Relaxed structures: P4/mcc TaTe4(100) on Fm-3m TaN(100)

2 cells of TaTe4(100) on 9 of TaN(100), with [01-1] along [011]; the film is strained by +0.5% and −4.1% in the plane and +0.1% along its normal. The learned potential PET-MAD placed the film on the substrate, for up to three pairs of terminations. DFT then relaxed up to 6 Å on each side of the interface, with the rest of the substrate held and the rest of the film rigid, and the same atoms of each slab alone.

The interface (54 N, 62 Ta and 32 Te atoms), relaxed in r2SCAN+rVV10:
148
Lattice="9.3095 0 0 0 9.3095 0 0 0 38.4" pbc="T T F"
N 2.826 3.003 6.762
N 5.929 3.003 6.762
N 9.032 3.003 6.762
N 2.826 6.106 6.762
N 5.929 6.106 6.762
N 9.032 6.106 6.762
N 2.826 9.209 6.762
N 5.929 9.209 6.762
N 9.032 9.209 6.762
Ta 1.272 1.448 7.123
Ta 4.376 1.448 7.123
Ta 7.479 1.448 7.123
Ta 1.272 4.551 7.123
Ta 4.376 4.551 7.123
Ta 7.479 4.551 7.123
Ta 1.272 7.654 7.123
Ta 4.376 7.654 7.123
Ta 7.479 7.654 7.123
Ta 2.865 3.025 9.048
Ta 5.969 3.025 9.048
Ta 9.072 3.025 9.048
Ta 2.865 6.128 9.048
Ta 5.969 6.128 9.048
Ta 9.072 6.128 9.048
Ta 2.865 9.231 9.048
Ta 5.969 9.231 9.048
Ta 9.072 9.231 9.048
N 1.314 1.476 9.3
N 4.418 1.476 9.3
N 7.521 1.476 9.3
N 1.314 4.58 9.3
N 4.418 4.58 9.3
N 7.521 4.58 9.3
N 1.314 7.683 9.3
N 4.418 7.683 9.3
N 7.521 7.683 9.3
N 2.802 3.011 11.303
N 5.905 3.011 11.303
N 9.009 3.011 11.303
N 2.802 6.114 11.303
N 5.905 6.114 11.303
N 9.009 6.114 11.303
N 2.802 9.217 11.303
N 5.905 9.217 11.303
N 9.009 9.217 11.303
Ta 1.259 1.462 11.514
Ta 4.362 1.462 11.514
Ta 7.465 1.462 11.514
Ta 1.259 4.565 11.514
Ta 4.362 4.565 11.514
Ta 7.465 4.565 11.514
Ta 1.259 7.668 11.514
Ta 4.362 7.668 11.514
Ta 7.465 7.668 11.514
Ta 3.084 0.174 13.476
Ta 6.201 0.166 13.484
Ta 9.288 0.188 13.485
Ta 3.088 3.28 13.485
Ta 6.192 3.282 13.482
Ta 9.291 3.275 13.479
Ta 3.1 6.375 13.485
Ta 6.186 6.38 13.479
Ta 9.29 6.368 13.478
N 1.531 1.728 13.784
N 4.635 1.718 13.77
N 7.731 1.727 13.794
N 1.527 4.826 13.777
N 4.638 4.821 13.796
N 7.733 4.823 13.788
N 1.524 7.922 13.757
N 4.637 7.93 13.785
N 7.745 7.919 13.775
N 3.013 0.107 15.787
N 9.222 0.12 15.765
N 6.125 0.156 15.751
N 3.077 3.203 15.754
N 9.257 3.204 15.784
N 6.177 3.267 15.77
N 3.029 6.316 15.77
N 9.214 6.296 15.757
N 6.112 6.352 15.784
Ta 1.527 1.634 16.025
Ta 4.624 1.702 16.018
Ta 1.507 4.708 16.018
Ta 7.72 4.812 16.038
Ta 1.398 7.8 15.982
Ta 4.545 7.932 16.027
Ta 7.628 7.9 16.017
Ta 7.666 1.701 16.053
Ta 4.61 4.759 16.055
Ta 0.026 0.232 17.935
Ta 3.157 6.414 17.939
Ta 3.123 0.195 17.959
Ta 9.151 3.25 17.962
Ta 6.175 6.227 17.963
Ta 6.301 0 18.056
Ta 6.043 3.119 18.076
Ta 2.924 3.382 18.057
Ta 0.06 6.441 18.075
N 4.571 1.652 18.208
N 1.453 4.891 18.199
N 7.813 7.836 18.194
N 1.595 7.982 18.152
N 1.519 1.744 18.262
N 7.71 1.665 18.312
N 4.59 4.787 18.317
N 7.702 4.778 18.272
N 4.668 7.903 18.268
Te 2.248 3.642 20.867
Te 0.745 7.117 20.858
Te 6.581 8.625 20.864
Te 5.783 2.848 20.974
Te 3.454 0.517 22.062
Te 8.858 1.321 22.055
Te 4.258 5.921 22.056
Te 8.174 5.236 22.189
Ta 1.688 5.348 23.036
Ta 8.284 8.06 23.035
Ta 6.116 1.009 23.093
Ta 3.945 3.179 23.094
Te 1.76 8.133 23.901
Te 1.179 2.77 24.031
Te 5.707 7.552 24.032
Te 6.596 3.658 24.157
Te 9.075 6.137 25.12
Te 7.945 0.443 25.272
Te 4.307 1.369 25.295
Te 3.381 5.008 25.273
Te 5.712 2.772 27.479
Te 1.939 3.653 27.476
Te 1.057 7.426 27.479
Te 6.594 8.308 27.476
Te 3.442 0.497 28.723
Te 8.869 1.273 28.716
Te 8.097 5.152 28.723
Te 4.215 5.927 28.716
Ta 6.157 0.883 29.61
Ta 3.83 3.213 29.611
Ta 1.502 5.537 29.61
Ta 8.484 7.868 29.611
Te 1.162 2.869 30.707
Te 6.494 3.55 30.716
Te 5.817 7.524 30.707
Te 1.839 8.204 30.716
Te 7.762 0.161 31.845
Te 4.553 1.608 31.847
Te 3.108 4.816 31.845
Te 9.208 6.262 31.847

The strained slab of P4/mcc TaTe4(100) alone (8 Ta and 32 Te atoms), relaxed in r2SCAN+rVV10:
40
Lattice="9.3095 0 0 0 9.3095 0 0 0 24" pbc="T T F"
Te 5.213 2.175 6.411
Te 2.037 3.653 6.412
Te 0.558 6.829 6.411
Te 6.691 8.308 6.413
Te 3.275 0.238 7.616
Te 8.628 0.935 7.616
Te 7.93 4.892 7.616
Te 3.974 5.591 7.615
Ta 5.95 0.589 8.67
Ta 3.625 2.914 8.67
Ta 1.297 5.242 8.67
Ta 8.281 7.567 8.67
Te 0.925 2.541 9.605
Te 6.326 3.287 9.606
Te 5.58 7.196 9.605
Te 1.671 7.942 9.607
Te 7.79 0.097 10.842
Te 4.114 1.075 10.844
Te 3.136 4.753 10.843
Te 8.768 5.73 10.844
Te 5.512 2.473 13.037
Te 1.74 3.354 13.034
Te 0.857 7.127 13.037
Te 6.394 8.009 13.034
Te 3.242 0.199 14.281
Te 8.67 0.974 14.274
Te 7.897 4.853 14.281
Te 4.015 5.628 14.274
Ta 5.957 0.584 15.169
Ta 3.63 2.914 15.169
Ta 1.302 5.239 15.169
Ta 8.285 7.569 15.169
Te 0.962 2.57 16.265
Te 6.294 3.251 16.274
Te 5.617 7.225 16.265
Te 1.64 7.905 16.274
Te 4.354 1.309 17.405
Te 2.908 4.517 17.403
Te 9.008 5.963 17.405
Te 7.563 9.172 17.403
